Relaxed structures from a DFT study of S at the Σ13 (431)[-111] symmetric tilt grain boundary in fcc Cu

They can include metastable forms and reference structures, such as a clean host or a free molecule. Learned potentials proposed many of the starting structures, and made any amorphous part.

A bicrystal and its third vector (Cu203S), relaxed in r2SCAN:
204
Lattice="8.2576 5.2632 -0.0016 -2.0644 10.5264 -0.0008 -0.003 -0.0025 24.4316" pbc="T T T"
Cu -0.011 1.45 0.001
Cu 4.102 2.839 -0.001
Cu 4.05 5.266 0
Cu 2.059 6.721 0.001
Cu -0.025 8.097 0
Cu 6.165 8.098 -0.002
Cu 3.861 9.463 -0.003
Cu -0.08 10.527 -0.001
Cu 6.117 10.527 0
Cu 4.123 11.986 -0.001
Cu 5.925 14.721 -0.004
Cu 0.02 5.764 1.169
Cu 6.209 5.765 1.168
Cu 2.083 11.031 1.167
Cu 2.09 2.029 1.318
Cu 4.159 7.294 1.321
Cu 6.222 12.556 1.321
Cu -0.046 3.347 1.587
Cu 2.024 8.612 1.597
Cu 4.087 13.876 1.594
Cu 4.134 4.707 2.216
Cu 0.006 9.963 2.216
Cu 6.198 9.965 2.216
Cu 0.053 0.899 2.395
Cu 2.119 6.165 2.394
Cu 4.181 11.431 2.396
Cu 0.015 7.597 2.758
Cu 6.207 7.596 2.762
Cu 2.078 12.867 2.754
Cu 2.032 3.759 3.068
Cu 4.097 9.021 3.075
Cu 6.161 14.281 3.075
Cu 0.019 5.146 3.517
Cu 6.212 5.151 3.518
Cu 2.082 10.414 3.519
Cu 2.086 1.339 3.805
Cu 4.149 6.604 3.811
Cu 6.213 11.863 3.81
Cu 0.001 2.73 4.134
Cu 2.067 7.995 4.143
Cu 4.13 13.26 4.141
Cu 4.118 4.141 4.567
Cu -0.01 9.397 4.57
Cu 6.18 9.395 4.568
Cu 0.013 0.305 4.864
Cu 2.078 5.57 4.865
Cu 4.14 10.836 4.869
Cu 0.012 6.982 5.217
Cu 6.204 6.981 5.235
Cu 2.078 12.253 5.216
Cu 2.057 3.14 5.566
Cu 4.118 8.406 5.577
Cu 6.184 13.661 5.573
Cu -0.005 4.539 5.937
Cu 6.192 4.547 5.942
Cu 2.062 9.811 5.944
Cu 4.133 5.984 6.271
Cu 0.004 11.246 6.259
Cu 6.194 11.238 6.266
Cu 0.006 2.122 6.621
Cu 2.07 7.391 6.628
Cu 4.138 12.656 6.637
Cu 4.121 3.547 6.986
Cu -0.01 8.8 6.991
Cu 6.176 8.796 6.992
Cu 2.05 4.958 7.33
Cu 4.114 10.23 7.35
Cu 6.185 15.482 7.325
Cu 0.005 6.381 7.638
Cu 2.078 11.659 7.641
Cu 6.204 6.377 7.684
Cu 2.064 2.537 8.044
Cu 4.117 7.802 8.057
Cu 6.195 13.042 8.053
Cu -0.029 3.915 8.391
Cu 2.043 9.194 8.404
Cu 4.12 14.462 8.405
Cu 4.108 5.38 8.695
Cu -0.009 10.647 8.682
Cu 6.169 10.631 8.695
Cu 0.019 1.495 9.119
Cu 2.076 6.77 9.117
Cu 4.172 12.056 9.157
Cu 4.129 2.939 9.444
Cu -0.009 8.18 9.455
Cu 6.165 8.172 9.457
Cu 1.994 4.363 9.793
Cu 4.072 9.636 9.818
Cu 6.188 14.853 9.757
Cu -0.014 5.811 9.996
Cu 2.074 11.098 10
Cu 6.153 5.796 10.074
Cu 2.116 1.93 10.546
Cu 4.116 7.191 10.569
Cu 6.237 12.428 10.625
Cu -0.035 3.244 10.87
Cu 2.031 8.497 10.887
Cu 4.093 13.797 10.904
Cu 4.029 4.757 11.047
Cu 0.021 10.034 11.037
Cu 6.167 10.001 11.047
Cu 0.441 1.134 12.209
Cu 2.031 3.766 12.215
Cu 0.052 5.255 12.22
S 6.621 5.313 12.216
Cu 2.314 6.321 12.206
Cu 0.038 7.681 12.212
Cu 6.196 7.668 12.213
Cu 4.136 9.044 12.215
Cu 2.181 10.511 12.221
Cu 4.399 11.606 12.2
Cu 2.069 12.94 12.211
Cu 6.282 14.321 12.215
Cu 4.02 4.752 13.386
Cu 0.016 10.029 13.397
Cu 6.161 9.997 13.384
Cu 2.026 8.49 13.545
Cu 4.089 13.79 13.522
Cu -0.039 3.239 13.563
Cu 6.23 12.423 13.8
Cu 2.11 1.925 13.881
Cu 4.11 7.186 13.857
Cu -0.024 5.805 14.444
Cu 6.144 5.789 14.357
Cu 2.064 11.091 14.435
Cu 1.986 4.356 14.639
Cu 4.064 9.63 14.613
Cu 6.181 14.846 14.673
Cu 4.123 2.933 14.986
Cu -0.016 8.173 14.977
Cu 6.158 8.166 14.971
Cu 0.012 1.489 15.315
Cu 2.069 6.764 15.317
Cu 4.164 12.05 15.271
Cu 4.099 5.374 15.736
Cu -0.018 10.641 15.748
Cu 6.16 10.624 15.736
Cu -0.038 3.908 16.044
Cu 2.035 9.187 16.031
Cu 4.113 14.455 16.023
Cu 2.056 2.53 16.385
Cu 4.11 7.795 16.372
Cu 6.188 13.035 16.376
Cu 6.196 6.371 16.746
Cu -0.002 6.374 16.798
Cu 2.07 11.653 16.79
Cu 2.042 4.951 17.101
Cu 4.106 10.224 17.081
Cu 6.177 15.475 17.105
Cu 4.114 3.54 17.445
Cu -0.018 8.793 17.443
Cu 6.168 8.789 17.439
Cu -0.002 2.115 17.813
Cu 2.063 7.384 17.805
Cu 4.131 12.649 17.791
Cu 4.125 5.978 18.16
Cu -0.004 11.239 18.17
Cu 6.186 11.231 18.165
Cu -0.013 4.531 18.497
Cu 6.184 4.54 18.488
Cu 2.054 9.804 18.491
Cu 2.049 3.133 18.865
Cu 4.11 8.399 18.854
Cu 6.176 13.654 18.857
Cu 0.004 6.976 19.217
Cu 6.196 6.974 19.195
Cu 2.071 12.247 19.213
Cu 0.005 0.298 19.57
Cu 2.07 5.564 19.569
Cu 4.133 10.829 19.56
Cu 4.11 4.135 19.864
Cu -0.018 9.39 19.864
Cu 6.172 9.388 19.863
Cu -0.006 2.723 20.299
Cu 2.059 7.988 20.291
Cu 4.122 13.253 20.287
Cu 2.078 1.332 20.626
Cu 4.141 6.598 20.619
Cu 6.206 11.856 20.621
Cu 0.01 5.139 20.917
Cu 6.203 5.144 20.913
Cu 2.075 10.408 20.915
Cu 2.024 3.752 21.362
Cu 4.089 9.014 21.355
Cu 6.154 14.274 21.355
Cu 0.007 7.591 21.675
Cu 6.199 7.59 21.668
Cu 2.071 12.86 21.675
Cu 0.044 0.892 22.039
Cu 2.111 6.158 22.039
Cu 4.174 11.425 22.033
Cu 4.125 4.7 22.216
Cu -0.002 9.956 22.219
Cu 6.19 9.958 22.216
Cu -0.053 3.341 22.845
Cu 2.017 8.606 22.835
Cu 4.079 13.87 22.834
Cu 2.084 2.023 23.111
Cu 4.151 7.288 23.109
Cu 6.215 12.549 23.109
Cu 0.012 5.758 23.265
Cu 6.202 5.759 23.263
Cu 2.075 11.025 23.262
Cu 1.798 4.198 24.428

A bicrystal and its third vector (Cu67S), relaxed in r2SCAN:
68
Lattice="6.1932 0 0.0001 2.0644 5.2632 -0.0005 0.0005 -0.0026 24.4562" pbc="T T T"
Cu 1.974 0.014 -0.001
Cu 6.177 1.467 0
Cu 4.099 2.848 0.003
Cu 1.789 4.209 0.004
Cu 4.138 0.51 1.167
Cu 2.088 2.038 1.32
Cu 6.148 3.353 1.595
Cu 4.13 4.7 2.211
Cu 6.242 0.902 2.391
Cu 4.142 2.335 2.764
Cu 2.03 3.758 3.072
Cu 6.21 5.15 3.515
Cu 2.086 1.339 3.804
Cu 6.195 2.731 4.133
Cu 4.121 4.134 4.564
Cu 6.208 0.31 4.859
Cu 4.143 1.716 5.232
Cu 2.058 3.141 5.563
Cu 6.194 4.543 5.94
Cu 2.072 0.715 6.259
Cu 6.202 2.128 6.619
Cu 4.125 3.535 6.985
Cu 2.06 4.966 7.322
Cu 4.146 1.11 7.681
Cu 2.067 2.525 8.026
Cu 6.182 3.929 8.401
Cu 2.059 0.11 8.686
Cu 6.213 1.516 9.123
Cu 4.128 2.911 9.459
Cu 2.051 4.34 9.737
Cu 4.113 0.534 10.073
Cu 2.07 1.929 10.522
Cu 6.159 3.27 10.888
Cu 4.073 4.753 11.047
S 4.518 0.007 12.229
Cu 6.613 1.134 12.231
Cu 4.151 2.382 12.23
Cu 2.127 3.74 12.228
Cu 4.074 4.752 13.409
Cu 6.161 3.269 13.569
Cu 2.073 1.929 13.935
Cu 4.115 0.534 14.385
Cu 2.053 4.34 14.719
Cu 4.13 2.911 14.998
Cu 6.215 1.515 15.333
Cu 2.061 0.109 15.77
Cu 6.184 3.928 16.056
Cu 2.07 2.524 16.431
Cu 4.148 1.109 16.776
Cu 2.063 4.966 17.134
Cu 4.128 3.534 17.471
Cu 6.204 2.127 17.837
Cu 2.075 0.714 18.198
Cu 6.196 4.543 18.516
Cu 2.06 3.14 18.893
Cu 4.146 1.715 19.224
Cu 6.21 0.309 19.597
Cu 4.123 4.133 19.892
Cu 6.197 2.73 20.324
Cu 2.089 1.339 20.652
Cu 6.213 5.149 20.941
Cu 2.033 3.757 21.385
Cu 4.144 2.334 21.693
Cu 6.245 0.901 22.065
Cu 4.134 4.7 22.243
Cu 6.15 3.351 22.864
Cu 2.09 2.036 23.138
Cu 4.14 0.508 23.289
